Relaxed crystal structures

BeSiO3 (Pbcm), relaxed in r2SCAN:
{"group": "Pbcm", "cell": {"a": 5.221, "b": 4.616, "c": 8.686}, "sites": [["Be", "4c", -0.0072, 0.25, 0], ["Si", "4d", 0.3227, 0.0649, 0.25], ["O", "4d", 0.4012, 0.4044, 0.25], ["O", "8e", 0.1561, 0.0021, 0.0965]]}

LiPO3 (Pbcm), relaxed in r2SCAN:
{"group": "Pbcm", "cell": {"a": 5.332, "b": 4.756, "c": 9.341}, "sites": [["Li", "4c", 0.0171, 0.25, 0], ["P", "4d", 0.3251, 0.5577, 0.25], ["O", "4d", 0.4214, 0.878, 0.25], ["O", "8e", 0.1891, 0.5104, 0.1133]]}
